Relaxed crystal structures

KBaMn3As3 (P4/nmm), relaxed in r2SCAN+rVV10:
{"group": "P4/nmm", "origin": 2, "cell": {"a": 4.196, "c": 21.207}, "sites": [["K", "2c", 0.25, 0.25, 0.4456], ["Ba", "2c", 0.25, 0.25, 0.844], ["Mn", "2a", 0.75, 0.25, 0], ["Mn", "4f", 0.75, 0.25, 0.3125], ["As", "2c", 0.25, 0.25, 0.0684], ["As", "2c", 0.25, 0.25, 0.244], ["As", "2c", 0.25, 0.25, 0.6178]]}

NaBaBe3As3 (P4/nmm), relaxed in r2SCAN+rVV10:
{"group": "P4/nmm", "origin": 2, "cell": {"a": 3.863, "c": 19.962}, "sites": [["Na", "2c", 0.25, 0.25, 0.4493], ["Ba", "2c", 0.25, 0.25, 0.8354], ["Be", "2a", 0.75, 0.25, 0], ["Be", "4f", 0.75, 0.25, 0.3296], ["As", "2c", 0.25, 0.25, 0.0656], ["As", "2c", 0.25, 0.25, 0.2639], ["As", "2c", 0.25, 0.25, 0.6038]]}

KBaMgMn2As3 (P4/nmm), relaxed in r2SCAN+rVV10:
{"group": "P4/nmm", "origin": 2, "cell": {"a": 4.26, "c": 21.338}, "sites": [["K", "2c", 0.25, 0.25, 0.4465], ["Ba", "2c", 0.25, 0.25, 0.8382], ["Mg", "2a", 0.75, 0.25, 0], ["Mn", "4f", 0.75, 0.25, 0.3161], ["As", "2c", 0.25, 0.25, 0.074], ["As", "2c", 0.25, 0.25, 0.2491], ["As", "2c", 0.25, 0.25, 0.6157]]}

KBa2Mg2Mn3As5 (P4/nmm), relaxed in r2SCAN+rVV10:
{"group": "P4/nmm", "origin": 2, "cell": {"a": 4.258, "c": 34.615}, "sites": [["K", "2c", 0.25, 0.25, 0.5321], ["Ba", "2c", 0.25, 0.25, 0.9056], ["Ba", "2c", 0.25, 0.25, 0.2836], ["Mg", "4f", 0.75, 0.25, 0.384], ["Mn", "2a", 0.75, 0.25, 0], ["Mn", "4f", 0.75, 0.25, 0.1889], ["As", "2c", 0.25, 0.25, 0.0411], ["As", "2c", 0.25, 0.25, 0.1477], ["As", "2c", 0.25, 0.25, 0.7699], ["As", "2c", 0.25, 0.25, 0.6619], ["As", "2c", 0.25, 0.25, 0.4295]]}

K2Li3Ba2Al3As6 (P-4m2), relaxed in r2SCAN+rVV10:
{"group": "P-4m2", "cell": {"a": 4.158, "c": 21.316}, "sites": [["K", "2g", 0, 0.5, 0.4466], ["Ba", "2g", 0, 0.5, 0.8427], ["Al", "1a", 0, 0, 0], ["Li", "1b", 0.5, 0.5, 0], ["Li", "2e", 0, 0, 0.3149], ["Al", "2f", 0.5, 0.5, 0.3154], ["As", "2g", 0, 0.5, 0.0689], ["As", "2g", 0, 0.5, 0.2461], ["As", "2g", 0, 0.5, 0.616]]}

KBa2MgMn4As5 (P4mm), relaxed in r2SCAN+rVV10:
{"group": "P4mm", "cell": {"a": 4.217, "c": 34.583}, "sites": [["As", "1a", 0, 0, 0], ["Mn", "2c", 0.5, 0, 0.0425], ["As", "1b", 0.5, 0.5, 0.0843], ["Ba", "1a", 0, 0, 0.1381], ["As", "1b", 0.5, 0.5, 0.1917], ["Mn", "2c", 0.5, 0, 0.2334], ["As", "1a", 0, 0, 0.2751], ["Ba", "1b", 0.5, 0.5, 0.3286], ["As", "1a", 0, 0, 0.3823], ["Mn", "2c", 0.5, 0, 0.424], ["As", "1b", 0.5, 0.5, 0.4657], ["Ba", "1a", 0, 0, 0.5192], ["As", "1b", 0.5, 0.5, 0.5729], ["Mn", "2c", 0.5, 0, 0.6146], ["As", "1a", 0, 0, 0.6564], ["Ba", "1b", 0.5, 0.5, 0.7102], ["As", "1a", 0, 0, 0.7649], ["Mg", "2c", 0.5, 0, 0.8112], ["As", "1b", 0.5, 0.5, 0.8572], ["K", "1a", 0, 0, 0.8957], ["K", "1b", 0.5, 0.5, 0.9611]]}

K2Ba5Mg4Mn8As12 (I4/mmm), relaxed in r2SCAN+rVV10:
{"group": "I4/mmm", "cell": {"a": 4.239, "c": 82.588}, "sites": [["K", "4e", 0, 0, 0.2635], ["Ba", "2a", 0, 0, 0], ["Ba", "4e", 0, 0, 0.4206], ["Ba", "4e", 0, 0, 0.159], ["Mg", "8g", 0, 0.5, 0.2012], ["Mn", "8g", 0, 0.5, 0.0397], ["Mn", "8g", 0, 0.5, 0.1192], ["As", "4e", 0, 0, 0.4776], ["As", "4e", 0, 0, 0.057], ["As", "4e", 0, 0, 0.1018], ["As", "4e", 0, 0, 0.3634], ["As", "4e", 0, 0, 0.3181], ["As", "4e", 0, 0, 0.2204]]}

K2Ba5Mg4Mn8As12 (P-3m1), relaxed in r2SCAN+rVV10:
{"group": "P-3m1", "cell": {"a": 4.387, "c": 47.791}, "sites": [["K", "2c", 0, 0, 0.4243], ["Ba", "1a", 0, 0, 0], ["Ba", "2c", 0, 0, 0.1577], ["Ba", "2c", 0, 0, 0.3148], ["Mg", "2d", "1/3", "2/3", 0.626], ["Mg", "2d", "1/3", "2/3", 0.4799], ["Mn", "2d", "1/3", "2/3", 0.9392], ["Mn", "2d", "1/3", "2/3", 0.0971], ["Mn", "2d", "1/3", "2/3", 0.7813], ["Mn", "2d", "1/3", "2/3", 0.2549], ["As", "2d", "1/3", "2/3", 0.0446], ["As", "2d", "1/3", "2/3", 0.8867], ["As", "2d", "1/3", "2/3", 0.2026], ["As", "2d", "1/3", "2/3", 0.7287], ["As", "2d", "1/3", "2/3", 0.3632], ["As", "2d", "1/3", "2/3", 0.5367]]}
